Relaxed point defects in Y2Mo3O12 (Pbcn)

Each is one defect in a periodic cell, named by the atoms that it adds and removes. Nearby atoms may have rearranged, and its site needn't be the most stable one. Unless it was free, the lattice is the bulk crystal's, which may come from another functional.

Cu in place of one Y atom (CuMo24O96Y15, charge -2), loosely relaxed in r2SCAN:
136
Lattice="0 10.0194 10.1281 0 10.0194 -10.1281 -13.9813 10.0194 0" pbc="T T T"
O -6.189 13.73 -8.758
O -8.172 15.798 -8.433
O -9.288 18.582 -7.889
Mo -7.025 14.761 -7.593
Mo -13.855 19.787 -7.617
O -2.283 13.554 -7.267
O -5.844 15.771 -6.753
O -1.072 10.757 -6.744
O -7.884 13.761 -6.429
O -12.957 18.784 -6.449
Mo -8.974 18.906 -6.186
O -12.03 15.699 -6.027
O -7.421 18.202 -5.758
O -13.514 23.284 -5.79
Y -1.576 12.487 -5.45
Y -5.3 17.498 -5.404
O -10.682 13.255 -5.304
O -10.222 18.181 -5.178
O -3.679 11.822 -4.833
O -3.276 16.787 -4.828
Y -8.667 12.524 -4.678
Y -12.318 17.519 -4.73
O -0.474 6.815 -4.38
O -6.521 11.842 -4.371
O -5.044 9.378 -4.177
O -5.053 19.381 -4.202
O -1.931 14.333 -4.139
Mo -2.004 6.092 -3.906
Mo -4.986 11.121 -3.893
Mo -1.981 16.067 -3.857
O -0.853 11.247 -3.684
O -6.09 16.311 -3.679
O -8.131 14.302 -3.387
O -12.805 19.241 -3.364
O -11.743 16.28 -2.939
O -9.291 21.425 -2.889
O -9.324 11.501 -2.83
Mo -0.001 10.235 -2.529
Mo -6.956 15.294 -2.531
O -2.301 6.404 -2.2
O -4.729 11.418 -2.173
O -2.26 16.387 -2.149
O -1.156 9.205 -1.693
O -5.804 14.249 -1.702
O -7.784 16.314 -1.363
O -13.14 21.28 -1.363
O -13.078 11.251 -1.331
Mo -11.989 15.956 -1.202
Mo -9.004 21.095 -1.179
Mo -11.957 26.08 -1.194
Mo -9.099 11.191 -1.081
O -12.098 14.261 -0.936
O -8.946 19.353 -0.9
O -12.006 24.337 -0.928
O -9.029 9.43 -0.773
O -13.515 16.737 -0.715
O -7.468 21.811 -0.72
O -13.504 26.773 -0.743
O -7.542 11.919 -0.594
Y -1.583 7.431 -0.312
Y -5.403 12.508 -0.316
O -10.635 16.653 -0.254
Y -1.6 17.582 -0.304
Y -5.328 22.551 -0.324
O -10.383 11.888 -0.174
O -10.293 21.803 -0.204
O -10.68 26.79 -0.207
O -3.284 3.136 0.15
O -3.672 8.187 0.199
O -3.694 18.23 0.212
Y -8.666 7.553 0.325
Cu -12.398 12.5 0.342
O -3.333 13.228 0.25
Y -8.696 17.475 0.324
Y -12.355 22.51 0.319
O -0.465 3.117 0.697
O -6.509 8.163 0.688
O -0.479 13.216 0.696
O -6.535 18.199 0.706
O -1.899 5.593 0.86
O -5.048 10.629 0.864
O -1.952 15.675 0.903
O -5.089 20.669 0.871
Mo -1.966 3.834 1.136
Mo -4.973 8.89 1.149
Mo -2.015 13.939 1.187
Mo -5.005 18.931 1.161
O -0.839 8.721 1.385
O -6.088 13.78 1.392
O -0.724 18.724 1.356
O -12.762 10.804 1.677
O -8.127 15.798 1.73
O -12.817 20.794 1.711
O -11.828 13.691 2.076
O -11.677 23.656 2.139
O -9.297 18.651 2.168
Mo -0.002 9.747 2.546
Mo -6.95 14.778 2.554
O -4.682 8.587 2.864
O -2.263 13.625 2.902
O -4.725 18.641 2.881
O -1.174 10.767 3.379
O -5.785 15.805 3.386
O -7.764 13.746 3.721
O -13.135 18.766 3.715
Mo -11.991 13.984 3.767
Mo -11.97 23.979 3.849
Mo -9.001 18.96 3.881
O -12.025 15.736 4.09
O -8.913 10.627 4.213
O -8.94 20.697 4.18
O -7.461 18.237 4.333
O -13.51 23.263 4.304
O -10.63 13.243 4.666
Y -5.345 17.542 4.743
Y -1.611 12.487 4.786
O -10.278 18.247 4.856
O -3.694 11.819 5.274
O -3.306 16.816 5.256
Y -8.688 12.535 5.368
Y -12.332 17.522 5.404
O -0.44 6.761 5.806
O -6.535 11.82 5.755
O -1.945 14.373 5.95
Mo -5.002 11.101 6.22
O -6.173 16.302 6.431
O -0.775 11.344 6.468
O -8.193 14.265 6.759
O -12.76 19.253 6.785
O -11.65 16.375 7.228
Mo -7.029 15.291 7.595
Mo -13.912 20.309 7.642
O -4.741 11.403 7.936
O -5.871 14.266 8.439
O -1.125 9.254 8.469
O -7.876 16.318 8.748

V in place of one Mo atom (Mo11O48VY8, charge +1), loosely relaxed in r2SCAN:
68
Lattice="0 10.0194 0 0 0 10.1281 13.9813 0 0" pbc="T T T"
O 10.279 8.235 0.145
Y 5.282 7.568 0.21
Y 1.612 2.551 0.325
O 10.548 3.255 0.477
O 7.438 8.19 0.544
O 13.451 3.214 0.648
O 12.036 5.695 0.865
O 8.893 0.597 1.012
Mo 8.955 8.854 1.13
Mo 11.978 3.975 1.241
O 13.097 8.834 1.317
O 5.761 5.775 1.507
O 1.152 0.818 1.681
O 7.388 3.471 1.732
O 2.615 3.744 2.036
O 4.786 8.62 2.151
Mo 13.971 9.803 2.501
Mo 6.484 4.678 2.632
O 9.167 8.363 2.817
O 11.908 3.718 2.995
O 12.85 0.828 3.398
O 5.069 3.977 3.633
V 3.029 4.19 3.597
O 0.844 8.733 3.604
O 7.589 5.571 3.654
O 2.62 5.775 3.912
Mo 5.017 9.027 3.851
O 5.099 0.765 4.056
O 6.517 8.297 4.417
O 1.803 3.208 4.553
Y 12.183 2.415 4.819
Y 8.573 7.435 4.775
O 3.689 8.41 4.823
O 3.12 3.073 5.16
O 10.676 6.737 5.154
Y 1.711 7.465 5.246
O 10.222 1.762 5.435
Y 5.258 2.464 5.478
O 13.545 6.771 5.529
O 7.371 1.734 5.772
O 12.104 4.331 5.925
O 8.876 9.313 6.033
Mo 12.025 6.091 6.101
Mo 8.882 1.028 6.346
O 13.296 1.344 6.383
O 8.022 6.232 6.57
O 5.988 4.213 6.674
O 1.195 9.185 6.677
O 2.232 6.363 7.128
O 4.604 1.465 7.291
Mo 0.112 0.256 7.538
Mo 7.039 5.249 7.65
O 11.802 6.491 7.8
O 9.068 1.376 8.064
O 12.871 9.316 8.368
O 6.056 6.305 8.65
O 0.999 1.215 8.723
O 8.078 4.258 8.684
Mo 1.969 6.089 8.853
Mo 4.912 1.128 8.998
O 1.884 4.359 9.172
O 4.915 9.405 9.204
O 0.455 6.837 9.34
O 6.469 1.79 9.469
Y 12.347 7.57 9.728
O 3.276 6.8 9.8
O 3.671 1.84 10.005
Y 8.525 2.494 10.014

V in place of one Mo atom (Mo11O48VY8, atomic moments summing to 0.8 μB), loosely relaxed in r2SCAN:
68
Lattice="0 10.0194 0 0 0 10.1281 13.9813 0 0" pbc="T T T"
O 10.682 3.213 0.195
O 10.292 8.226 0.198
Y 5.354 7.523 0.316
Y 1.65 2.497 0.354
O 13.504 3.193 0.706
O 7.465 8.236 0.711
O 8.954 0.666 0.887
O 12.035 5.655 0.902
Mo 11.971 3.913 1.174
Mo 9.008 8.947 1.169
O 7.841 3.748 1.359
O 13.123 8.733 1.396
O 1.201 0.708 1.667
O 5.836 5.792 1.681
O 2.209 3.569 2.247
O 4.694 8.637 2.164
Mo 6.994 4.764 2.523
Mo 0.036 9.737 2.534
O 11.676 3.585 2.882
O 9.303 8.632 2.878
O 12.897 0.783 3.391
O 8.159 5.787 3.362
O 6.144 3.753 3.684
O 0.884 8.711 3.686
V 2.018 3.895 3.905
Mo 4.982 8.933 3.876
O 5.016 0.646 4.18
O 1.852 5.593 4.214
O 6.532 8.233 4.319
O 0.471 3.253 4.376
Y 12.317 2.481 4.742
Y 8.642 7.515 4.725
O 3.268 3.232 4.83
O 3.703 8.178 4.836
O 10.264 1.81 5.256
O 10.692 6.792 5.269
Y 5.291 2.538 5.37
Y 1.666 7.513 5.416
O 7.427 1.804 5.758
O 13.524 6.814 5.767
O 8.916 9.376 5.942
O 12.083 4.351 5.951
Mo 8.967 1.097 6.22
Mo 11.99 6.092 6.234
O 7.84 6.295 6.422
O 13.12 1.268 6.45
O 5.822 4.26 6.738
O 1.158 9.251 6.755
O 4.68 1.417 7.238
O 2.309 6.414 7.272
Mo 0.002 0.256 7.607
Mo 6.984 5.28 7.581
O 9.258 1.41 7.93
O 11.702 6.404 7.943
O 8.141 4.255 8.426
O 12.83 9.246 8.453
O 6.133 6.3 8.739
O 0.858 1.268 8.766
Mo 4.976 1.091 8.944
Mo 2.017 6.091 8.98
O 5.032 9.367 9.21
O 1.974 4.352 9.262
O 6.519 1.798 9.406
O 0.47 6.794 9.433
Y 8.629 2.52 9.788
Y 12.34 7.511 9.812
O 3.695 1.798 9.927
O 3.296 6.815 9.953

V in place of one Mo atom (Mo11O48VY8, charge +3), loosely relaxed in r2SCAN:
68
Lattice="0 10.0194 0 0 0 10.1281 13.9813 0 0" pbc="T T T"
Y 5.303 7.616 0.184
O 10.295 8.259 0.182
Y 1.586 2.541 0.272
O 10.534 3.275 0.491
O 13.44 3.217 0.602
O 7.446 8.209 0.555
O 12.051 5.703 0.847
O 8.889 0.614 1.065
Mo 11.979 3.983 1.225
Mo 8.959 8.873 1.16
O 13.135 8.87 1.276
O 5.693 5.81 1.547
O 1.145 0.893 1.742
O 7.362 3.532 1.731
O 2.644 3.803 1.983
O 4.824 8.701 2.129
Mo 13.972 9.817 2.5
Mo 6.451 4.708 2.64
O 9.164 8.368 2.841
O 11.939 3.707 2.98
O 12.828 0.796 3.416
V 3.115 4.159 3.531
O 0.856 8.731 3.585
O 5.035 3.945 3.672
O 7.54 5.595 3.668
Mo 5.01 9.069 3.836
O 2.638 5.667 3.978
O 5.009 0.818 4.097
O 1.817 3.07 4.434
O 6.526 8.394 4.416
Y 12.124 2.398 4.809
Y 8.57 7.438 4.787
O 3.687 8.365 4.756
O 2.979 2.804 5.017
O 10.668 6.717 5.153
Y 1.693 7.486 5.25
O 10.243 1.652 5.515
Y 5.404 2.443 5.545
O 13.548 6.76 5.481
O 7.394 1.651 5.845
O 12.106 4.322 5.906
Mo 12.032 6.08 6.08
O 8.889 9.23 6.128
O 13.342 1.372 6.343
Mo 8.91 0.937 6.437
O 8.056 6.226 6.585
O 1.192 9.187 6.644
O 5.988 4.257 6.655
O 2.218 6.362 7.115
O 4.535 1.602 7.321
Mo 0.109 0.264 7.507
Mo 7.057 5.262 7.659
O 11.843 6.489 7.783
O 9.083 1.294 8.147
O 12.858 9.331 8.322
O 1.006 1.203 8.703
O 8.073 4.236 8.676
O 6.087 6.328 8.66
Mo 1.972 6.113 8.85
Mo 4.888 1.164 9.008
O 4.909 9.434 9.142
O 1.88 4.383 9.18
O 0.47 6.878 9.343
O 6.451 1.803 9.482
Y 12.335 7.584 9.714
O 3.293 6.816 9.779
Y 8.519 2.491 10.036
O 3.664 1.827 10.069

V in place of one Mo atom (Mo11O48VY8, charge +2, atomic moments summing to 0.8 μB), loosely relaxed in r2SCAN:
68
Lattice="0 10.0194 0 0 0 10.1281 13.9813 0 0" pbc="T T T"
Y 5.299 7.609 0.184
O 10.297 8.268 0.171
Y 1.57 2.554 0.255
O 10.513 3.324 0.498
O 7.451 8.196 0.542
O 13.429 3.229 0.607
O 12.062 5.728 0.858
O 8.882 0.613 1.054
Mo 8.96 8.868 1.147
Mo 11.977 4.012 1.228
O 13.163 8.888 1.261
O 5.689 5.791 1.55
O 1.167 0.917 1.738
O 7.339 3.504 1.74
O 2.628 3.804 2.001
O 4.835 8.662 2.143
Mo 0.012 9.834 2.487
Mo 6.436 4.688 2.647
O 9.16 8.358 2.829
O 11.937 3.734 2.982
O 12.841 0.812 3.398
V 3.095 4.163 3.544
O 0.874 8.755 3.579
O 5.015 3.93 3.686
O 7.535 5.57 3.667
Mo 5.019 9.039 3.854
O 2.624 5.671 3.978
O 5.005 0.784 4.111
O 6.539 8.367 4.429
O 1.745 3.103 4.468
Y 12.145 2.405 4.793
Y 8.587 7.428 4.782
O 3.704 8.321 4.771
O 2.887 2.819 5.061
O 10.669 6.696 5.15
Y 1.678 7.519 5.266
O 10.26 1.642 5.503
Y 5.429 2.404 5.541
O 13.551 6.752 5.485
O 7.419 1.633 5.844
O 12.117 4.313 5.915
Mo 12.035 6.073 6.086
O 8.917 9.218 6.134
O 13.338 1.391 6.343
Mo 8.938 0.926 6.436
O 5.979 4.239 6.638
O 8.03 6.221 6.574
O 1.191 9.21 6.65
O 2.238 6.374 7.11
O 4.538 1.595 7.314
Mo 0.101 0.282 7.507
Mo 7.041 5.247 7.648
O 11.842 6.492 7.783
O 9.109 1.293 8.145
O 12.847 9.351 8.315
O 1.001 1.22 8.703
O 8.063 4.221 8.66
O 6.077 6.302 8.664
Mo 1.979 6.121 8.841
Mo 4.889 1.17 9.009
O 1.885 4.39 9.167
O 4.911 9.441 9.156
O 0.478 6.891 9.323
O 6.455 1.808 9.471
Y 12.353 7.599 9.708
O 3.296 6.819 9.785
Y 8.532 2.49 10.032
O 3.67 1.844 10.065

V in place of one Mo atom (Mo23O96VY16, charge -1), relaxed in r2SCAN:
136
Lattice="0 10.0194 10.1281 0 10.0194 -10.1281 -13.9813 10.0194 0" pbc="T T T"
O -6.149 13.755 -8.76
O -8.16 15.793 -8.431
O -12.824 20.727 -8.447
O -9.293 18.639 -7.952
Mo -0.005 9.714 -7.582
Mo -6.994 14.771 -7.596
O -2.31 13.618 -7.245
O -1.159 10.75 -6.752
O -5.83 15.797 -6.761
O -7.843 13.755 -6.434
O -13.133 18.717 -6.417
Mo -8.999 18.951 -6.24
O -12.026 15.664 -5.945
O -7.454 18.236 -5.793
O -13.491 23.253 -5.794
Y -1.512 12.549 -5.405
Y -5.344 17.533 -5.392
O -10.673 13.219 -5.253
O -10.28 18.232 -5.261
O -3.638 11.821 -4.852
O -3.314 16.816 -4.848
Y -8.613 12.517 -4.728
Y -12.325 17.523 -4.719
O -6.48 11.84 -4.37
O -0.46 6.783 -4.327
O -5.002 9.376 -4.187
O -5.086 19.402 -4.19
O -1.967 14.369 -4.144
Mo -2.003 6.07 -3.875
Mo -4.936 11.119 -3.905
Mo -2.025 16.104 -3.869
O -0.834 11.267 -3.669
O -6.149 16.308 -3.694
O -8.153 14.263 -3.367
O -12.805 19.242 -3.343
O -9.274 11.417 -2.881
O -11.681 16.387 -2.882
O -9.294 21.439 -2.884
Mo -6.991 15.29 -2.531
Mo -13.972 20.272 -2.512
O -2.3 6.385 -2.167
O -4.665 11.427 -2.187
O -2.321 16.413 -2.157
O -1.163 9.231 -1.682
O -5.822 14.269 -1.695
O -13.072 11.258 -1.354
O -7.842 16.304 -1.372
O -13.126 21.283 -1.341
Mo -8.988 11.102 -1.168
Mo -11.975 16.084 -1.169
Mo -8.995 21.116 -1.183
Mo -11.974 26.106 -1.16
O -8.932 9.36 -0.891
O -12.028 14.351 -0.89
O -8.933 19.374 -0.909
O -12.025 24.366 -0.873
O -7.442 11.814 -0.716
O -13.519 16.802 -0.719
O -7.457 21.836 -0.722
O -13.521 26.812 -0.708
Y -1.641 7.501 -0.314
Y -5.33 12.53 -0.338
Y -1.642 17.535 -0.329
Y -5.345 22.554 -0.34
O -10.265 11.813 -0.195
O -10.685 16.811 -0.207
O -10.28 21.82 -0.198
O -10.687 26.826 -0.188
O -3.309 3.209 0.207
O -3.697 8.222 0.204
O -3.282 13.221 0.227
O -3.7 18.245 0.197
Y -8.647 7.506 0.329
Y -8.647 17.525 0.333
Y -12.327 22.515 0.346
Y -12.312 12.534 0.44
O -0.488 3.186 0.705
O -6.527 8.218 0.72
O -0.455 13.223 0.741
O -6.528 18.242 0.712
O -1.958 5.657 0.904
O -5.042 10.673 0.891
O -1.946 15.674 0.917
O -5.048 20.696 0.887
Mo -2.014 3.914 1.179
Mo -4.985 8.935 1.173
Mo -1.997 13.936 1.202
Mo -4.987 18.957 1.169
O -0.847 8.732 1.38
O -6.117 13.756 1.361
O -0.872 18.711 1.401
O -8.126 15.802 1.686
O -12.807 20.787 1.717
O -11.733 13.627 2.208
O -9.282 18.649 2.178
O -11.675 23.634 2.197
Mo -6.965 14.774 2.525
Mo -13.977 19.762 2.548
O -4.692 8.625 2.883
O -2.28 13.618 2.912
O -4.695 18.646 2.879
O -1.162 10.765 3.388
O -5.803 15.802 3.366
O -7.807 13.761 3.683
O -13.132 18.743 3.7
V -11.995 13.943 3.877
Mo -8.992 18.952 3.892
Mo -11.968 23.945 3.907
O -8.942 10.664 4.166
O -12.058 15.637 4.166
O -8.935 20.692 4.177
O -7.446 18.24 4.346
O -13.51 23.232 4.36
Y -5.332 17.533 4.737
Y -1.643 12.478 4.772
O -10.721 13.254 4.808
O -10.275 18.239 4.857
O -3.728 11.832 5.255
O -3.29 16.802 5.278
Y -12.323 17.412 5.343
Y -8.771 12.585 5.35
O -0.491 6.809 5.811
O -6.57 11.838 5.763
O -1.945 14.351 5.977
Mo -5.035 11.126 6.215
O -6.146 16.313 6.432
O -0.803 11.277 6.451
O -8.165 14.278 6.755
O -12.792 19.226 6.763
O -11.678 16.395 7.266
Mo -7 15.294 7.589
Mo -13.924 20.271 7.611
O -4.739 11.429 7.928
O -5.837 14.269 8.429
O -1.121 9.238 8.457
O -7.846 16.31 8.756
